Relaxed structures from a DFT study of Ni(iPr-amd)2 adsorbed on Al/Ni-terminated NiAl(110) precovered with 2.4 CH3 per nm²

They can include metastable forms and reference structures, such as a clean host or a free molecule. Learned potentials proposed many of the starting structures, and made any amorphous part.

A slab (Al56C20H46N4Ni57), relaxed in rev-vdW-DF2 with the first 56 atoms held:
183
Lattice="14.112 0 0 -4.704 11.6418 0 0 0 27.5" pbc="T T F"
Ni 0 0 6
Ni 7.056 0 6
Al 4.704 0.832 6
Al 11.76 0.832 6
Ni 2.352 1.663 6
Ni 9.408 1.663 6
Al 0 2.495 6
Al 7.056 2.495 6
Ni 4.704 3.326 6
Ni 11.76 3.326 6
Al 2.352 4.158 6
Al 9.408 4.158 6
Ni 0 4.989 6
Ni 7.056 4.989 6
Al -2.352 5.821 6
Al 4.704 5.821 6
Ni 2.352 6.652 6
Ni 9.408 6.652 6
Al 0 7.484 6
Al 7.056 7.484 6
Ni -2.352 8.316 6
Ni 4.704 8.316 6
Al 2.352 9.147 6
Al 9.408 9.147 6
Ni 0 9.979 6
Ni 7.056 9.979 6
Al -2.352 10.81 6
Al 4.704 10.81 6
Ni 3.528 0 8.037
Ni 10.584 0 8.037
Al 1.176 0.832 8.037
Al 8.232 0.832 8.037
Ni 5.88 1.663 8.037
Ni 12.936 1.663 8.037
Al 3.528 2.495 8.037
Al 10.584 2.495 8.037
Ni 1.176 3.326 8.037
Ni 8.232 3.326 8.037
Al -1.176 4.158 8.037
Al 5.88 4.158 8.037
Ni 3.528 4.989 8.037
Ni 10.584 4.989 8.037
Al 1.176 5.821 8.037
Al 8.232 5.821 8.037
Ni -1.176 6.652 8.037
Ni 5.88 6.652 8.037
Al 3.528 7.484 8.037
Al 10.584 7.484 8.037
Ni 1.176 8.316 8.037
Ni 8.232 8.316 8.037
Al -1.176 9.147 8.037
Al 5.88 9.147 8.037
Ni -3.528 9.979 8.037
Ni 3.528 9.979 8.037
Al 1.176 10.81 8.037
Al 8.232 10.81 8.037
Ni 7.081 0.017 10.036
Ni 14.08 0.001 10.048
Al 4.721 0.84 10.04
Ni 2.356 1.682 10.02
Ni 11.737 3.309 10.041
Ni 7.047 5.005 10.037
Al 4.714 5.836 10.043
Al 11.735 5.801 10.009
Ni 9.372 6.651 10.018
Ni 4.713 8.336 10.024
Al 9.386 9.139 10.031
Ni 7.058 9.997 10.037
Al 4.709 10.842 10.048
Al 11.733 0.855 10.059
Ni 9.406 1.669 10.073
Al -0.002 2.498 10.051
Al 7.082 2.491 10.075
Ni 4.718 3.346 10.062
Al 9.389 4.137 10.063
Al 2.373 4.165 10.101
Ni 0.011 5.004 10.055
Ni 2.356 6.648 10.091
Al 0.001 7.491 10.08
Al 7.049 7.495 10.109
Ni -2.353 8.36 10.129
Al 2.325 9.165 10.069
Ni -0.053 9.956 10.14
Al -2.38 10.82 10.134
Ni -1.269 6.589 11.899
Ni 3.591 0.094 11.965
Ni 10.536 0.093 12.015
Ni 5.928 1.649 11.992
Ni 12.897 1.667 11.975
Ni 1.158 3.312 11.993
Ni 10.569 4.921 11.954
Ni 3.62 5.013 12.036
Al 3.569 7.564 12.047
Ni 1.205 8.291 12.04
Ni -3.699 9.918 12.023
Ni 3.562 10.049 11.957
Al 1.183 0.855 12.127
Ni 8.309 3.245 12.058
Al -1.183 4.125 12.11
Al 5.982 4.079 12.109
Al 8.25 5.777 12.139
Ni 5.887 6.618 12.053
Al 10.565 7.376 12.051
Ni 8.245 8.326 12.059
Al 5.872 9.215 12.105
Al 1.203 10.822 12.102
Al 8.151 10.872 12.12
Al 3.538 2.517 12.169
Al 1.172 5.777 12.188
Al -1.234 9.198 12.379
Al 8.216 0.815 12.727
Al 10.626 2.538 12.749
C 4.28 6.413 13.714
C 9.053 9.652 13.741
C 0.95 6.925 13.92
H 3.853 5.431 14.027
H 1.168 8.021 14.016
H 5.326 6.446 14.081
H 8.652 8.668 14.075
H 10.099 9.714 14.107
H -0.05 6.777 14.349
H 3.736 7.173 14.309
H 3.325 9.601 14.335
H 8.49 10.406 14.321
H 11.842 0.463 14.439
C -1.426 9.261 14.42
H 11.329 6.015 14.624
H 1.692 6.427 14.567
H 7.582 6.418 14.687
H -1.846 10.239 14.709
N 8.169 0.669 14.835
H -2.103 8.47 14.787
H 1.225 10.81 14.844
N 10.731 2.841 14.882
H 4.939 3.678 14.9
H -0.461 9.139 14.935
H 5.195 11.214 14.954
H 12.824 2.773 15.078
H -1.559 4.839 15.104
Ni 8.748 2.523 15.296
C 10.511 4.173 15.299
C 12.132 0.8 15.445
C 11.565 5.234 15.367
C 3.665 9.795 15.367
H 4.848 0.408 15.502
C 6.93 0.948 15.46
C 4.24 11.208 15.501
H 13.196 0.557 15.592
H 4.076 2.305 15.608
C 11.96 2.303 15.589
N 9.267 4.326 15.633
H 6.713 5.215 15.648
H 4.47 9.076 15.593
C 1.131 11.586 15.614
C 7.45 6.025 15.707
N 6.957 2.182 15.855
C 4.672 3.196 15.851
H 9.517 6.348 16.093
H 2.838 9.6 16.066
H 11.553 0.251 16.198
C 8.779 5.549 16.28
H 7.036 6.834 16.329
H 4.034 3.886 16.426
H 11.618 5.701 16.363
H 1.177 11.092 16.6
C 5.929 2.867 16.656
H 6.394 3.822 16.933
C 4.47 11.52 16.983
H 9.561 0.899 17.125
C 12.006 2.655 17.082
H 12.119 3.727 17.282
H 5.187 10.805 17.414
H 12.863 2.141 17.543
H 11.093 2.306 17.589
H 3.531 11.433 17.554
H 5.034 1.224 17.81
C 8.723 5.301 17.793
C 5.624 2.137 17.968
H 8.043 4.47 18.031
H 9.718 5.041 18.184
H 8.368 6.203 18.314
H 6.553 1.87 18.493
H 5.039 2.801 18.622

A slab (Al56C20H46N4Ni57), relaxed in rev-vdW-DF2 with the first 56 atoms held:
183
Lattice="14.112 0 0 -4.704 11.6418 0 0 0 27.5" pbc="T T F"
Ni 0 0 6
Ni 7.056 0 6
Al 4.704 0.832 6
Al 11.76 0.832 6
Ni 2.352 1.663 6
Ni 9.408 1.663 6
Al 0 2.495 6
Al 7.056 2.495 6
Ni 4.704 3.326 6
Ni 11.76 3.326 6
Al 2.352 4.158 6
Al 9.408 4.158 6
Ni 0 4.989 6
Ni 7.056 4.989 6
Al -2.352 5.821 6
Al 4.704 5.821 6
Ni 2.352 6.652 6
Ni 9.408 6.652 6
Al 0 7.484 6
Al 7.056 7.484 6
Ni -2.352 8.316 6
Ni 4.704 8.316 6
Al 2.352 9.147 6
Al 9.408 9.147 6
Ni 0 9.979 6
Ni 7.056 9.979 6
Al -2.352 10.81 6
Al 4.704 10.81 6
Ni 3.528 0 8.037
Ni 10.584 0 8.037
Al 1.176 0.832 8.037
Al 8.232 0.832 8.037
Ni 5.88 1.663 8.037
Ni 12.936 1.663 8.037
Al 3.528 2.495 8.037
Al 10.584 2.495 8.037
Ni 1.176 3.326 8.037
Ni 8.232 3.326 8.037
Al -1.176 4.158 8.037
Al 5.88 4.158 8.037
Ni 3.528 4.989 8.037
Ni 10.584 4.989 8.037
Al 1.176 5.821 8.037
Al 8.232 5.821 8.037
Ni -1.176 6.652 8.037
Ni 5.88 6.652 8.037
Al 3.528 7.484 8.037
Al 10.584 7.484 8.037
Ni 1.176 8.316 8.037
Ni 8.232 8.316 8.037
Al -1.176 9.147 8.037
Al 5.88 9.147 8.037
Ni -3.528 9.979 8.037
Ni 3.528 9.979 8.037
Al 1.176 10.81 8.037
Al 8.232 10.81 8.037
Ni 7.09 0.02 10.04
Ni 14.082 0.007 10.012
Al 4.718 0.836 10.034
Ni 11.737 3.296 10.027
Ni 7.054 4.994 10.041
Al 4.724 5.843 10.024
Al 11.731 5.796 10.012
Ni 9.39 6.638 10.015
Ni 4.723 8.337 10.028
Al 9.391 9.134 10.044
Ni 7.05 9.984 10.024
Al 11.734 0.827 10.055
Ni 2.338 1.701 10.056
Ni 9.414 1.669 10.075
Al 0.011 2.501 10.096
Al 7.085 2.487 10.071
Ni 4.716 3.359 10.062
Al 9.398 4.132 10.069
Al 2.364 4.164 10.13
Ni 0.021 4.982 10.089
Ni 2.364 6.648 10.098
Al 0.004 7.482 10.096
Al 7.052 7.484 10.082
Ni -2.342 8.325 10.113
Al 2.336 9.167 10.064
Ni -0.05 9.95 10.13
Al -2.367 10.817 10.082
Al 4.712 10.836 10.052
Ni -1.307 6.567 11.904
Ni 3.551 0.062 11.951
Ni 10.532 0.067 12.016
Ni 5.925 1.636 11.979
Ni 12.853 1.623 11.957
Ni 10.567 4.939 11.968
Ni 3.695 5.047 12.016
Ni 5.914 6.614 12.032
Ni 1.237 8.32 12.029
Ni 8.216 8.318 12.002
Ni -3.618 9.959 11.953
Ni 3.582 10.042 11.97
Al 1.152 0.797 12.12
Al 3.574 2.496 12.123
Ni 8.316 3.24 12.054
Al -1.212 4.1 12.074
Al 6 4.066 12.119
Al 8.257 5.781 12.146
Al 10.52 7.447 12.139
Al 3.588 7.567 12.053
Al 1.198 10.818 12.092
Al 8.202 10.811 12.15
Ni 1.197 3.313 12.193
Al 1.174 5.798 12.165
Al 5.905 9.203 12.153
Al -1.23 9.184 12.397
Al 8.203 0.802 12.729
Al 10.618 2.512 12.734
C 4.285 6.354 13.713
C 0.965 6.869 13.919
H 1.138 7.974 13.996
H 3.864 5.379 14.052
H 5.329 6.405 14.085
C 1.279 3.412 14.214
H -0.033 6.703 14.349
H 3.732 7.128 14.282
H 11.519 0.166 14.407
C -1.421 9.164 14.432
H 2.99 9.617 14.419
H 1.083 2.416 14.642
H 2.257 3.753 14.583
H 0.527 4.107 14.621
H 11.602 5.799 14.645
H 1.717 6.411 14.585
H 8.01 6.694 14.74
H -2.051 10.02 14.72
N 8.063 0.7 14.828
H -1.919 8.244 14.783
H 4.789 0.716 14.922
H 12.84 2.372 14.929
N 10.762 2.687 14.863
H 4.682 3.375 14.938
H -0.453 9.246 14.951
H 1.089 10.915 15
H 4.97 11.084 15.025
H -1.376 4.526 15.124
Ni 8.784 2.503 15.3
C 10.654 4.02 15.314
H 7.059 5.323 15.323
H 12.972 0.109 15.413
C 11.939 0.49 15.369
C 6.831 1.099 15.41
C 11.783 4.999 15.384
C 5.612 0.24 15.477
C 11.964 2.007 15.497
C 3.312 9.83 15.452
C 4.011 11.19 15.549
N 9.425 4.262 15.647
C 7.758 6.11 15.638
H 4.043 9.055 15.738
N 6.976 2.316 15.831
C 4.621 3.206 16.025
H 9.828 6.25 16.138
H 2.452 9.739 16.133
H 11.376 0.03 16.191
H 4.005 2.313 16.198
C 9.013 5.52 16.281
H 7.242 6.786 16.338
H 11.873 5.455 16.383
H 5.285 0.068 16.516
H 4.099 4.062 16.479
C 6.019 3.093 16.634
H 6.439 4.105 16.663
C 12.143 2.352 16.981
C 4.245 11.53 17.022
H 9.437 0.869 17.139
H 12.395 3.402 17.17
H 12.961 1.74 17.389
H 11.229 2.108 17.546
H 4.879 10.762 17.492
H 3.292 11.56 17.576
C 8.867 5.277 17.788
H 8.082 4.537 17.997
H 5.534 1.57 18.13
C 5.991 2.569 18.074
H 9.808 4.899 18.215
H 8.604 6.215 18.298
H 7.006 2.509 18.492
H 5.395 3.247 18.702

A slab (Al56C20H46N4Ni57), relaxed in rev-vdW-DF2 with the first 56 atoms held:
183
Lattice="14.112 0 0 -4.704 11.6418 0 0 0 27.5" pbc="T T F"
Ni 0 0 6
Ni 7.056 0 6
Al 4.704 0.832 6
Al 11.76 0.832 6
Ni 2.352 1.663 6
Ni 9.408 1.663 6
Al 0 2.495 6
Al 7.056 2.495 6
Ni 4.704 3.326 6
Ni 11.76 3.326 6
Al 2.352 4.158 6
Al 9.408 4.158 6
Ni 0 4.989 6
Ni 7.056 4.989 6
Al -2.352 5.821 6
Al 4.704 5.821 6
Ni 2.352 6.652 6
Ni 9.408 6.652 6
Al 0 7.484 6
Al 7.056 7.484 6
Ni -2.352 8.316 6
Ni 4.704 8.316 6
Al 2.352 9.147 6
Al 9.408 9.147 6
Ni 0 9.979 6
Ni 7.056 9.979 6
Al -2.352 10.81 6
Al 4.704 10.81 6
Ni 3.528 0 8.037
Ni 10.584 0 8.037
Al 1.176 0.832 8.037
Al 8.232 0.832 8.037
Ni 5.88 1.663 8.037
Ni 12.936 1.663 8.037
Al 3.528 2.495 8.037
Al 10.584 2.495 8.037
Ni 1.176 3.326 8.037
Ni 8.232 3.326 8.037
Al -1.176 4.158 8.037
Al 5.88 4.158 8.037
Ni 3.528 4.989 8.037
Ni 10.584 4.989 8.037
Al 1.176 5.821 8.037
Al 8.232 5.821 8.037
Ni -1.176 6.652 8.037
Ni 5.88 6.652 8.037
Al 3.528 7.484 8.037
Al 10.584 7.484 8.037
Ni 1.176 8.316 8.037
Ni 8.232 8.316 8.037
Al -1.176 9.147 8.037
Al 5.88 9.147 8.037
Ni -3.528 9.979 8.037
Ni 3.528 9.979 8.037
Al 1.176 10.81 8.037
Al 8.232 10.81 8.037
Ni 7.082 0.022 10.039
Ni 14.069 0.002 10.041
Al 4.72 0.837 10.039
Ni 4.727 3.335 10.032
Ni 11.736 3.296 10.031
Ni 7.061 4.984 10.029
Al 4.738 5.838 10.033
Al 11.742 5.795 10.003
Ni 9.383 6.646 10.014
Ni 4.72 8.342 9.999
Al 9.389 9.139 10.029
Ni 7.051 9.99 10.05
Al 11.72 0.842 10.052
Ni 2.34 1.697 10.055
Ni 9.4 1.661 10.082
Al 0.01 2.51 10.095
Al 7.078 2.496 10.079
Al 9.394 4.127 10.066
Al 2.355 4.152 10.099
Ni 0.03 4.999 10.09
Ni 2.364 6.644 10.081
Al 0.013 7.496 10.096
Al 7.063 7.496 10.082
Ni -2.342 8.348 10.134
Al 2.341 9.157 10.069
Ni -0.05 9.965 10.134
Al -2.385 10.812 10.127
Al 4.702 10.832 10.059
Ni 3.637 5.025 11.938
Ni -1.258 6.56 11.898
Ni 3.571 0.094 11.96
Ni 10.522 0.067 12.022
Ni 12.846 1.642 11.962
Ni 5.936 1.676 11.989
Ni 10.566 4.917 11.952
Ni 5.92 6.644 11.999
Al 10.575 7.367 12.049
Ni 1.252 8.329 12.039
Ni 8.244 8.306 12.048
Ni -3.708 9.9 12.029
Ni 3.554 10.032 11.971
Al 1.159 0.828 12.092
Al 3.584 2.515 12.135
Ni 8.274 3.254 12.056
Al -1.202 4.109 12.082
Al 8.252 5.772 12.133
Al 3.63 7.51 12.079
Al 5.859 9.171 12.145
Al 1.193 10.842 12.096
Al 8.144 10.858 12.13
Ni 1.213 3.346 12.19
Al 5.936 4.147 12.182
Al 1.217 5.815 12.203
Al -1.219 9.182 12.369
Al 8.203 0.813 12.724
Al 10.592 2.533 12.745
C 9.054 9.641 13.749
C 1.084 6.915 13.951
H 1.21 8.027 13.998
H 8.645 8.657 14.075
H 10.097 9.7 14.123
C 1.228 3.545 14.208
H 3.229 9.609 14.337
H 8.489 10.396 14.326
C -1.411 9.209 14.409
H 11.778 0.471 14.457
H 1.918 6.509 14.549
H 0.129 6.706 14.457
H 1.133 2.536 14.64
H 2.159 3.999 14.577
H 0.394 4.153 14.594
H 11.26 6.018 14.604
H 7.366 6.338 14.601
H -1.826 10.184 14.713
N 8.104 0.676 14.826
H -2.093 8.416 14.761
H 1.144 10.827 14.819
N 10.644 2.853 14.882
H -0.447 9.071 14.923
H 4.856 3.85 14.977
H 5.123 11.21 14.969
H 12.732 2.792 15.104
H -1.647 4.852 15.153
Ni 8.667 2.535 15.275
C 10.415 4.189 15.282
C 6.857 0.959 15.437
C 11.468 5.25 15.37
C 3.575 9.802 15.366
H 4.775 0.431 15.482
C 12.049 0.815 15.465
H 4.045 2.374 15.533
C 4.161 11.21 15.505
H 13.113 0.58 15.629
C 11.867 2.318 15.603
N 9.162 4.349 15.58
H 4.372 9.07 15.578
C 1.055 11.602 15.591
H 6.554 5.246 15.723
C 7.311 6.035 15.657
N 6.881 2.196 15.825
C 4.611 3.255 15.869
H 9.388 6.393 15.937
H 2.749 9.61 16.066
H 11.465 0.264 16.212
C 8.668 5.594 16.19
H 6.955 6.906 16.23
H 11.482 5.734 16.359
H 3.949 3.857 16.512
C 5.869 2.877 16.65
H 1.101 11.104 16.574
H 6.357 3.812 16.954
C 4.377 11.525 16.988
H 9.469 0.902 17.133
C 11.896 2.676 17.095
H 12.001 3.75 17.291
H 5.088 10.809 17.427
H 12.753 2.171 17.566
H 10.981 2.323 17.595
H 3.433 11.441 17.55
C 8.671 5.416 17.714
H 4.929 1.23 17.766
C 5.556 2.114 17.942
H 8.005 4.592 18.013
H 9.68 5.18 18.083
H 8.326 6.337 18.205
H 6.482 1.797 18.445
H 5.007 2.779 18.625

A slab (Al56C20H46N4Ni57), relaxed in rev-vdW-DF2 with the first 56 atoms held:
183
Lattice="14.112 0 0 -4.704 11.6418 0 0 0 27.5" pbc="T T F"
Ni 0 0 6
Ni 7.056 0 6
Al 4.704 0.832 6
Al 11.76 0.832 6
Ni 2.352 1.663 6
Ni 9.408 1.663 6
Al 0 2.495 6
Al 7.056 2.495 6
Ni 4.704 3.326 6
Ni 11.76 3.326 6
Al 2.352 4.158 6
Al 9.408 4.158 6
Ni 0 4.989 6
Ni 7.056 4.989 6
Al -2.352 5.821 6
Al 4.704 5.821 6
Ni 2.352 6.652 6
Ni 9.408 6.652 6
Al 0 7.484 6
Al 7.056 7.484 6
Ni -2.352 8.316 6
Ni 4.704 8.316 6
Al 2.352 9.147 6
Al 9.408 9.147 6
Ni 0 9.979 6
Ni 7.056 9.979 6
Al -2.352 10.81 6
Al 4.704 10.81 6
Ni 3.528 0 8.037
Ni 10.584 0 8.037
Al 1.176 0.832 8.037
Al 8.232 0.832 8.037
Ni 5.88 1.663 8.037
Ni 12.936 1.663 8.037
Al 3.528 2.495 8.037
Al 10.584 2.495 8.037
Ni 1.176 3.326 8.037
Ni 8.232 3.326 8.037
Al -1.176 4.158 8.037
Al 5.88 4.158 8.037
Ni 3.528 4.989 8.037
Ni 10.584 4.989 8.037
Al 1.176 5.821 8.037
Al 8.232 5.821 8.037
Ni -1.176 6.652 8.037
Ni 5.88 6.652 8.037
Al 3.528 7.484 8.037
Al 10.584 7.484 8.037
Ni 1.176 8.316 8.037
Ni 8.232 8.316 8.037
Al -1.176 9.147 8.037
Al 5.88 9.147 8.037
Ni -3.528 9.979 8.037
Ni 3.528 9.979 8.037
Al 1.176 10.81 8.037
Al 8.232 10.81 8.037
Al 4.692 0.838 10.034
Ni 4.705 3.319 10.014
Al 2.369 4.168 10.038
Ni 0.04 5.012 9.997
Al -2.31 5.835 10.041
Al 0.034 7.493 10.049
Al 7.047 7.458 10.032
Ni 4.7 8.295 10.042
Ni 0.023 9.994 10.006
Ni 7.029 9.964 9.997
Al 4.673 10.787 10.028
Ni 2.332 11.639 10.028
Al 11.758 0.833 10.058
Ni 2.316 1.659 10.115
Ni 9.405 1.665 10.106
Al -0.015 2.502 10.141
Al 7.066 2.49 10.102
Ni 11.733 3.338 10.064
Al 9.387 4.149 10.097
Ni 7.068 4.949 10.07
Al 4.704 5.815 10.06
Ni 2.355 6.644 10.061
Ni 9.434 6.67 10.068
Ni -2.353 8.303 10.053
Al 2.356 9.135 10.076
Al 9.411 9.158 10.063
Al -2.371 10.802 10.117
Ni 0.041 0.044 10.222
Ni 10.656 5.045 11.928
Ni 8.149 8.27 11.934
Ni 5.782 11.566 11.924
Ni 3.593 0.018 11.97
Ni 5.826 1.616 11.978
Ni 1.257 3.494 11.977
Ni 3.499 5.013 11.99
Ni 5.89 6.621 11.985
Ni -1.055 6.685 11.977
Ni 1.197 8.269 12.019
Ni 3.528 9.957 12
Al 8.178 0.792 12.137
Ni 12.817 1.639 12.064
Al 3.543 2.522 12.146
Al 5.83 4.141 12.13
Al -1.099 4.231 12.069
Al 8.254 5.805 12.125
Al -1.107 9.164 12.075
Ni -3.569 9.907 12.072
Al 8.141 10.759 12.068
Al 10.553 2.545 12.195
Ni 8.21 3.301 12.206
Al 3.545 7.478 12.217
Al 10.649 7.455 12.226
Al 5.864 9.118 12.176
Al 1.194 10.777 12.2
Al 1.186 0.873 12.406
Al 1.241 5.886 12.81
C 11.587 1.985 13.93
C 10.353 8.667 13.937
H 12.65 1.663 14.042
H -3.637 9.775 14.047
C 8.319 3.15 14.231
C 1.006 0.958 14.439
H 10.993 1.197 14.413
H 5.998 6.345 14.409
H -1.162 6.466 14.382
H 9.372 8.42 14.369
H 11.498 2.921 14.51
H 8.678 2.174 14.598
H 7.306 3.296 14.637
H 8.984 3.927 14.636
H -2.964 8.228 14.563
H -0.824 11.077 14.589
H 0.468 1.869 14.743
H 0.45 0.092 14.835
H 3.665 3.562 14.829
H 2.002 0.973 14.904
H 5.394 10.444 14.922
N 1.378 5.927 14.958
H 0.081 4.27 15.097
H 1.947 3.288 15.152
H -0.846 8.615 15.214
H 6.078 0.362 15.393
C 2.593 5.327 15.358
C -1.106 6.024 15.391
N 1.082 9.24 15.419
C 2.822 3.854 15.478
H -1.963 5.339 15.49
C 5.924 6.659 15.463
Ni 2.268 7.714 15.488
H 5.779 7.746 15.455
C 0.19 5.251 15.604
N 3.472 6.247 15.616
C -1.005 10.693 15.607
H -2.088 10.543 15.72
C -0.315 9.347 15.843
C 2.052 10.041 15.893
H 9.525 0.09 16
H 4.968 4.836 15.968
H 6.885 6.434 15.951
N 3.17 9.326 15.95
C 5.254 10.721 15.977
H -1.218 6.817 16.139
C 4.796 5.909 16.16
C 1.912 11.502 16.212
H 7.595 0.337 16.314
H -0.706 11.461 16.334
H 3.076 3.566 16.511
H 6.242 10.772 16.462
H 4.966 8.765 16.729
C 4.377 9.688 16.696
H 6.052 0.022 17.143
C 0.382 5.01 17.105
H 1.155 4.266 17.334
C -0.468 8.948 17.318
H -0.563 4.648 17.538
H 0.046 8.001 17.531
H 0.65 5.95 17.61
H -1.531 8.841 17.59
C 4.769 6.106 17.68
H 4.539 7.147 17.944
H -0.03 9.722 17.969
H 4.001 5.467 18.143
H 5.746 5.844 18.111
C 4.095 10.066 18.157
H 3.596 11.04 18.247
H 3.457 9.307 18.636
H 5.041 10.123 18.717

A slab (Al56C20H46N4Ni57), relaxed in rev-vdW-DF2 with the first 56 atoms held:
183
Lattice="14.112 0 0 -4.704 11.6418 0 0 0 27.5" pbc="T T F"
Ni 0 0 6
Ni 7.056 0 6
Al 4.704 0.832 6
Al 11.76 0.832 6
Ni 2.352 1.663 6
Ni 9.408 1.663 6
Al 0 2.495 6
Al 7.056 2.495 6
Ni 4.704 3.326 6
Ni 11.76 3.326 6
Al 2.352 4.158 6
Al 9.408 4.158 6
Ni 0 4.989 6
Ni 7.056 4.989 6
Al -2.352 5.821 6
Al 4.704 5.821 6
Ni 2.352 6.652 6
Ni 9.408 6.652 6
Al 0 7.484 6
Al 7.056 7.484 6
Ni -2.352 8.316 6
Ni 4.704 8.316 6
Al 2.352 9.147 6
Al 9.408 9.147 6
Ni 0 9.979 6
Ni 7.056 9.979 6
Al -2.352 10.81 6
Al 4.704 10.81 6
Ni 3.528 0 8.037
Ni 10.584 0 8.037
Al 1.176 0.832 8.037
Al 8.232 0.832 8.037
Ni 5.88 1.663 8.037
Ni 12.936 1.663 8.037
Al 3.528 2.495 8.037
Al 10.584 2.495 8.037
Ni 1.176 3.326 8.037
Ni 8.232 3.326 8.037
Al -1.176 4.158 8.037
Al 5.88 4.158 8.037
Ni 3.528 4.989 8.037
Ni 10.584 4.989 8.037
Al 1.176 5.821 8.037
Al 8.232 5.821 8.037
Ni -1.176 6.652 8.037
Ni 5.88 6.652 8.037
Al 3.528 7.484 8.037
Al 10.584 7.484 8.037
Ni 1.176 8.316 8.037
Ni 8.232 8.316 8.037
Al -1.176 9.147 8.037
Al 5.88 9.147 8.037
Ni -3.528 9.979 8.037
Ni 3.528 9.979 8.037
Al 1.176 10.81 8.037
Al 8.232 10.81 8.037
Ni 2.332 1.646 10.032
Ni 9.421 1.673 10.003
Ni 11.752 3.312 10.041
Al 2.357 4.16 10.037
Ni -0.003 4.98 10.019
Ni 7.066 4.995 10.041
Al 11.742 5.806 10.032
Ni 9.407 6.647 10.025
Ni 2.381 6.666 10.037
Al 2.359 9.16 10.031
Ni 7.062 9.968 10.024
Al -2.365 10.788 10.031
Ni 0.002 0.001 10.051
Al 4.694 0.814 10.134
Al 11.752 0.82 10.051
Al -0.015 2.504 10.054
Al 7.058 2.492 10.086
Ni 4.722 3.312 10.052
Al 9.406 4.157 10.065
Al 4.727 5.801 10.06
Al 0.03 7.491 10.145
Al 7.07 7.483 10.063
Ni -2.311 8.319 10.147
Ni 4.708 8.306 10.058
Al 9.42 9.138 10.073
Al 4.711 10.807 10.06
Ni 2.342 11.636 10.112
Ni -0.025 9.962 10.275
Ni 12.901 1.647 11.974
Ni 1.173 3.347 11.96
Ni 8.264 3.347 12.004
Ni 3.532 4.976 11.97
Ni 10.582 4.962 11.993
Ni -1.259 6.508 11.951
Ni 5.915 6.653 11.99
Ni 8.244 8.306 12.002
Ni 1.395 8.394 12.046
Ni -3.553 9.97 12.007
Ni 3.575 9.973 11.988
Ni -1.406 11.585 12.013
Ni 5.897 11.628 11.988
Al 8.321 0.856 12.102
Ni 5.945 1.742 12.084
Al 3.509 2.516 12.082
Al 1.172 5.806 12.113
Al 1.09 0.913 12.156
Al 10.578 2.488 12.192
Al -1.176 4.105 12.192
Al 5.9 4.191 12.19
Al 8.249 5.818 12.208
Al 3.607 7.41 12.164
Al 10.551 7.448 12.165
Al 5.929 9.142 12.167
Al 8.206 10.791 12.15
Al 1.158 10.904 12.21
Al -1.119 9.011 12.377
C 2.685 8.598 13.777
C -2.703 11.43 13.753
C 5.878 0.27 14.01
H 5.845 1.391 14.052
H 3.14 9.564 14.079
H -3.141 10.461 14.071
H 1.655 8.573 14.187
H -1.671 11.466 14.156
H 1.447 0.556 14.339
H 3.246 7.825 14.344
C -1.025 8.692 14.392
H -0.562 7.713 14.592
H 0.291 11.594 14.585
H 2.083 11.632 14.568
H 12.658 1.335 14.76
H -2.034 8.676 14.833
H -0.431 9.468 14.904
H 3.434 4.143 14.962
H 11.157 0.479 15.168
H -0.928 5.235 15.162
H 3.392 2.387 15.261
H 4.951 3.27 15.278
H 12.378 3.664 15.312
C 12.038 0.979 15.598
C 3.884 3.33 15.553
C -1.619 4.647 15.786
H 11.515 5.154 15.773
H 2.156 5.897 15.822
H 8.265 10.732 15.884
H 11.689 1.85 16.168
C 12.816 0.014 16.48
H 9.712 9.472 16.494
H 0.651 6.386 16.623
N 0.025 0.538 16.816
C 1.601 5.86 16.774
H -0.283 10.81 16.78
H 4.263 5.698 16.901
H -2.708 9.465 17.047
C 3.725 3.566 17.056
H 4.821 0.853 17.171
C 1.38 4.428 17.174
C -1.077 4.511 17.212
C -3.705 9.883 17.239
C -3.673 11.384 17.168
Ni 1.08 2.101 17.282
N 0.203 3.817 17.252
N 2.106 0.497 17.436
H 5.569 4.627 17.429
N 2.328 3.523 17.478
C 4.489 4.816 17.517
H 2.189 6.4 17.527
H 6.313 10.904 17.451
H 4.196 2.716 17.572
H -0.908 5.533 17.602
C -0.202 11.536 17.603
C 7.307 11.285 17.732
H 11.893 2.789 17.9
H 11.078 4.354 18.148
C 12.051 3.84 18.17
H 10.072 9.535 18.229
C 3.162 0.02 18.332
H 7.815 10.513 18.328
H 0.585 11.187 18.291
H 11.874 0.529 18.371
H 4.265 5.05 18.568
H -1.818 10.649 18.678
H 12.441 3.866 19.198
H 3.481 1.94 19.332
C 3.247 0.898 19.586
H 2.286 0.897 20.12
H 4.025 0.518 20.265
